Relaxed structures: Pca21 ZrO2(100) on R-3c NdAlO3(01-12)

1 cell of ZrO2(100) on 1 of NdAlO3(01-12), with [010] along [01-1-1]; the film is strained by +4.5% and +4.2% in the plane and −2.7% along its normal. The learned potential PET-MAD placed the film on the substrate, for up to three pairs of terminations. DFT then relaxed up to 6 Å on each side of the interface, with the rest of the substrate held and the rest of the film rigid, and the same atoms of each slab alone.

The interface (10 Al, 10 Nd, 58 O and 14 Zr atoms), relaxed in r2SCAN+rVV10:
92
Lattice="5.2762 0 0 0 5.3164 0 0 0 51.2" pbc="T T F"
O 5.146 0.335 6.621
Nd 5.147 2.441 6.889
O 1.159 3.875 8.405
O 3.82 3.905 8.396
Al 5.14 5.244 8.417
O 1.202 1.379 8.682
O 3.838 1.403 8.688
Al 2.506 2.703 8.759
Nd 2.489 0.046 10.378
O 5.16 5.121 10.426
Nd 5.133 2.658 10.495
O 2.519 2.876 10.539
O 3.74 1.217 12.205
O 1.109 1.426 12.218
Al 5.155 0 12.382
Al 2.517 2.658 12.382
O 3.962 3.862 12.559
O 1.324 4.113 12.559
Nd 2.537 0 14.255
O 5.175 0.251 14.255
O 2.537 2.408 14.255
Nd 5.175 2.658 14.255
O 1.112 3.862 15.95
O 3.75 4.113 15.95
Al 5.196 0 16.127
Al 2.558 2.658 16.127
O 1.365 1.204 16.304
O 4.003 1.454 16.304
Nd 2.578 0 18
Nd 5.216 2.658 18
O 2.578 2.909 18
O 5.216 5.066 18
O 3.791 1.204 19.695
O 1.152 1.454 19.695
Al 2.598 2.66 19.851
Al 5.24 5.315 19.884
O 4.046 3.862 20.06
O 1.414 4.125 20.063
O 2.579 2.409 21.688
Nd 0.006 2.651 21.724
O 5.248 0.225 21.79
Nd 2.648 5.293 21.848
Al 2.623 2.629 23.451
O 1.297 3.949 23.471
O 3.945 3.935 23.521
Al 5.255 0.034 23.716
O 3.955 1.408 23.718
O 1.31 1.407 23.824
Nd 5.268 2.702 25.245
O 5.202 5.155 25.606
O 1.534 3.6 26.909
O 4.294 1.767 27.2
Zr 0.274 5.222 27.563
Zr 2.849 2.748 28.164
O 1.562 1.14 28.62
O 4.138 4.322 28.699
O 1.456 3.999 29.535
O 3.726 1.928 29.921
Zr 2.393 0.344 30.431
Zr 5.124 3.228 30.663
O 4.106 4.899 31.313
O 1.278 1.75 31.568
O 1.29 4.481 32.016
O 4.146 2.379 32.43
Zr 5.201 0.504 32.981
Zr 2.407 3.163 33.287
O 3.455 5.043 33.837
O 0.983 1.86 34.322
O 0.983 4.518 34.508
O 3.455 2.385 34.995
Zr 2.406 0.504 35.544
Zr 5.2 3.162 35.851
O 4.148 5.038 36.402
O 1.343 1.856 36.887
O 1.345 4.513 37.072
O 4.146 2.379 37.558
Zr 5.201 0.504 38.109
Zr 2.407 3.163 38.415
O 3.455 5.043 38.965
O 1.019 1.875 39.346
O 0.993 4.503 39.783
O 3.465 2.242 40.102
Zr 2.433 0.599 40.757
Zr 5.16 3.123 40.878
O 3.696 4.487 41.542
O 0.806 1.52 41.796
O 0.586 3.883 42.744
O 3.15 1.305 42.752
Zr 4.329 5.097 43.483
Zr 1.648 2.355 43.609
O 3.076 3.815 44.297
O 0.388 1.099 44.459

The strained slab of Pca21 ZrO2(100) alone (28 O and 14 Zr atoms), relaxed in r2SCAN+rVV10:
42
Lattice="5.2762 0 0 0 5.3164 0 0 0 30.72" pbc="T T F"
O 1.943 3.794 6.601
O 4.529 1.188 6.776
Zr 0.682 5.051 7.446
Zr 3.272 2.476 7.571
O 1.743 1.265 8.319
O 4.462 3.99 8.304
O 1.521 4.223 9.258
O 3.903 1.868 9.513
Zr 2.442 0.509 10.184
Zr 5.172 3.296 10.296
O 4.132 4.932 10.953
O 1.32 1.884 11.272
O 1.3 4.575 11.707
O 4.131 2.418 12.091
Zr 5.185 0.543 12.642
Zr 2.391 3.202 12.948
O 3.44 5.082 13.499
O 0.967 1.899 13.984
O 0.967 4.557 14.169
O 3.44 2.424 14.656
Zr 2.391 0.543 15.205
Zr 5.184 3.201 15.513
O 4.133 5.077 16.063
O 1.327 1.895 16.548
O 1.33 4.552 16.733
O 4.131 2.418 17.219
Zr 5.185 0.543 17.77
Zr 2.391 3.202 18.076
O 3.44 5.082 18.627
O 1.003 1.914 19.007
O 0.977 4.542 19.444
O 3.449 2.281 19.763
Zr 2.417 0.638 20.419
Zr 5.144 3.162 20.539
O 3.68 4.526 21.203
O 0.791 1.558 21.457
O 3.134 1.344 22.413
O 0.57 3.921 22.405
Zr 4.314 5.136 23.144
Zr 1.632 2.394 23.27
O 3.061 3.854 23.958
O 0.372 1.138 24.12
